Relaxed surfaces of Ir10Ni5Au3 (P-3m1)

Miller indices refer to the conventional cell with roughly a = 5.4 Å, c = 19.6 Å. A slab's termination, or an adsorbate's site, needn't be the most stable one. Unless it was free, the lattice is the bulk crystal's, which may come from another functional.

A (0001) slab (6 Au, 20 Ir and 10 Ni atoms, net moment 7.6 μB), relaxed in r2SCAN:
36
Lattice="5.4234 0 0 -2.7117 4.6968 0 0 0 31.522" pbc="T T F"
Au 1.355 0.783 7.145
Au 4.068 0.783 7.145
Au 2.712 3.132 7.145
Ni 0 3.131 7.321
Ni 0 0 9.305
Ni -1.315 2.372 9.291
Ni 1.315 2.372 9.291
Ni 0 4.649 9.291
Ir 0 1.564 11.316
Ir 2.712 1.566 11.321
Ir -1.357 3.915 11.316
Ir 1.357 3.915 11.316
Ir 1.355 0.782 13.542
Ir 4.069 0.782 13.542
Ir 0 3.131 13.542
Ir 2.712 3.133 13.542
Ir 0 0 15.761
Ir 2.712 0 15.761
Ir -1.356 2.348 15.761
Ir 1.356 2.348 15.761
Ir 0 1.564 17.98
Ir 2.712 1.566 17.98
Ir -1.357 3.915 17.98
Ir 1.357 3.915 17.98
Ir 1.355 0.782 20.206
Ir 4.069 0.782 20.206
Ir 0 3.131 20.201
Ir 2.712 3.132 20.206
Ni 0 0 22.217
Ni 2.712 0.047 22.231
Ni 1.397 2.325 22.231
Ni 4.026 2.325 22.231
Ni 2.712 1.566 24.201
Au 0 1.565 24.377
Au -1.356 3.914 24.377
Au 1.356 3.914 24.377

A (0001) slab with H added as an adsorbate (6 Au, 1 H, 20 Ir and 10 Ni atoms, net moment 7.3 μB), relaxed in r2SCAN with the first 28 atoms held:
37
Lattice="5.4234 0 0 -2.7117 4.6968 0 0 0 31.522" pbc="T T F"
Au 1.355 0.783 5.895
Au 4.068 0.783 5.895
Au 2.712 3.132 5.895
Ni 0 3.131 6.071
Ni -1.315 2.372 8.041
Ni 1.315 2.372 8.041
Ni 0 4.649 8.041
Ni 0 0 8.055
Ir 0 1.564 10.066
Ir 2.712 1.566 10.071
Ir -1.357 3.915 10.066
Ir 1.357 3.915 10.066
Ir 1.355 0.782 12.292
Ir 4.069 0.782 12.292
Ir 0 3.131 12.292
Ir 2.712 3.133 12.292
Ir 0 0 14.511
Ir 2.712 0 14.511
Ir -1.356 2.348 14.511
Ir 1.356 2.348 14.511
Ir 0 1.564 16.73
Ir 2.712 1.566 16.73
Ir -1.357 3.915 16.73
Ir 1.357 3.915 16.73
Ir 1.355 0.782 18.956
Ir 4.069 0.782 18.956
Ir 0 3.131 18.951
Ir 2.712 3.132 18.956
Ni 2.724 0.05 20.974
Ni 1.405 2.32 21
Ni 4.03 2.312 20.974
Ni -2.708 4.695 20.96
Ni 2.732 1.554 22.97
Au -1.329 3.898 23.096
Au 0.045 1.557 23.157
Au 1.386 3.879 23.157
H 3.812 0.93 23.991

A (0001) slab with H added as an adsorbate (6 Au, 1 H, 20 Ir and 10 Ni atoms, net moment 7.4 μB), relaxed in r2SCAN with the first 28 atoms held:
37
Lattice="5.4234 0 0 -2.7117 4.6968 0 0 0 31.522" pbc="T T F"
Au 1.355 0.783 5.895
Au 4.068 0.783 5.895
Au 2.712 3.132 5.895
Ni 0 3.131 6.071
Ni -1.315 2.372 8.041
Ni 1.315 2.372 8.041
Ni 0 4.649 8.041
Ni 0 0 8.055
Ir 0 1.564 10.066
Ir 2.712 1.566 10.071
Ir -1.357 3.915 10.066
Ir 1.357 3.915 10.066
Ir 1.355 0.782 12.292
Ir 4.069 0.782 12.292
Ir 0 3.131 12.292
Ir 2.712 3.133 12.292
Ir 0 0 14.511
Ir 2.712 0 14.511
Ir -1.356 2.348 14.511
Ir 1.356 2.348 14.511
Ir 0 1.564 16.73
Ir 2.712 1.566 16.73
Ir -1.357 3.915 16.73
Ir 1.357 3.915 16.73
Ir 1.355 0.782 18.956
Ir 4.069 0.782 18.956
Ir 0 3.131 18.951
Ir 2.712 3.132 18.956
Ni 0 0 20.965
Ni 2.712 0.054 20.98
Ni 1.403 2.321 20.98
Ni 4.021 2.321 20.98
Ni 2.712 1.566 22.983
Au 0 1.567 23.123
Au -1.355 3.913 23.123
Au 1.355 3.913 23.123
H 2.712 1.566 24.44

A (0001) slab with O added as an adsorbate (6 Au, 20 Ir, 10 Ni and 1 O atoms, net moment 8.1 μB), relaxed in r2SCAN with the first 28 atoms held:
37
Lattice="5.4234 0 0 -2.7117 4.6968 0 0 0 31.522" pbc="T T F"
Au 1.355 0.783 5.895
Au 4.068 0.783 5.895
Au 2.712 3.132 5.895
Ni 0 3.131 6.071
Ni -1.315 2.372 8.041
Ni 1.315 2.372 8.041
Ni 0 4.649 8.041
Ni 0 0 8.055
Ir 0 1.564 10.066
Ir 2.712 1.566 10.071
Ir -1.357 3.915 10.066
Ir 1.357 3.915 10.066
Ir 1.355 0.782 12.292
Ir 4.069 0.782 12.292
Ir 0 3.131 12.292
Ir 2.712 3.133 12.292
Ir 0 0 14.511
Ir 2.712 0 14.511
Ir -1.356 2.348 14.511
Ir 1.356 2.348 14.511
Ir 0 1.564 16.73
Ir 2.712 1.566 16.73
Ir -1.357 3.915 16.73
Ir 1.357 3.915 16.73
Ir 1.355 0.782 18.956
Ir 4.069 0.782 18.956
Ir 0 3.131 18.951
Ir 2.712 3.132 18.956
Ni -2.708 4.695 20.95
Ni 2.728 0.065 20.971
Ni 1.411 2.317 21.019
Ni 4.02 2.302 20.971
Ni 2.705 1.569 23.048
Au -1.308 3.886 23.04
Au 0.081 1.551 23.14
Au 1.409 3.851 23.14
O 3.769 0.955 24.332

A (0001) slab with O added as an adsorbate (6 Au, 20 Ir, 10 Ni and 1 O atoms, net moment 8.5 μB), relaxed in r2SCAN with the first 28 atoms held:
37
Lattice="5.4234 0 0 -2.7117 4.6968 0 0 0 31.522" pbc="T T F"
Au 1.355 0.783 5.895
Au 4.068 0.783 5.895
Au 2.712 3.132 5.895
Ni 0 3.131 6.071
Ni -1.315 2.372 8.041
Ni 1.315 2.372 8.041
Ni 0 4.649 8.041
Ni 0 0 8.055
Ir 0 1.564 10.066
Ir 2.712 1.566 10.071
Ir -1.357 3.915 10.066
Ir 1.357 3.915 10.066
Ir 1.355 0.782 12.292
Ir 4.069 0.782 12.292
Ir 0 3.131 12.292
Ir 2.712 3.133 12.292
Ir 0 0 14.511
Ir 2.712 0 14.511
Ir -1.356 2.348 14.511
Ir 1.356 2.348 14.511
Ir 0 1.564 16.73
Ir 2.712 1.566 16.73
Ir -1.357 3.915 16.73
Ir 1.357 3.915 16.73
Ir 1.355 0.782 18.956
Ir 4.069 0.782 18.956
Ir 0 3.131 18.951
Ir 2.712 3.132 18.956
Ni 0.058 0.033 20.956
Ni 2.684 0.068 20.987
Ni 1.401 2.291 20.987
Ni 4.02 2.321 20.972
Au 1.392 3.935 23.034
Ni 2.673 1.543 23.06
Au 0.046 1.585 23.141
Au -1.316 3.944 23.141
O 3.663 2.115 24.395
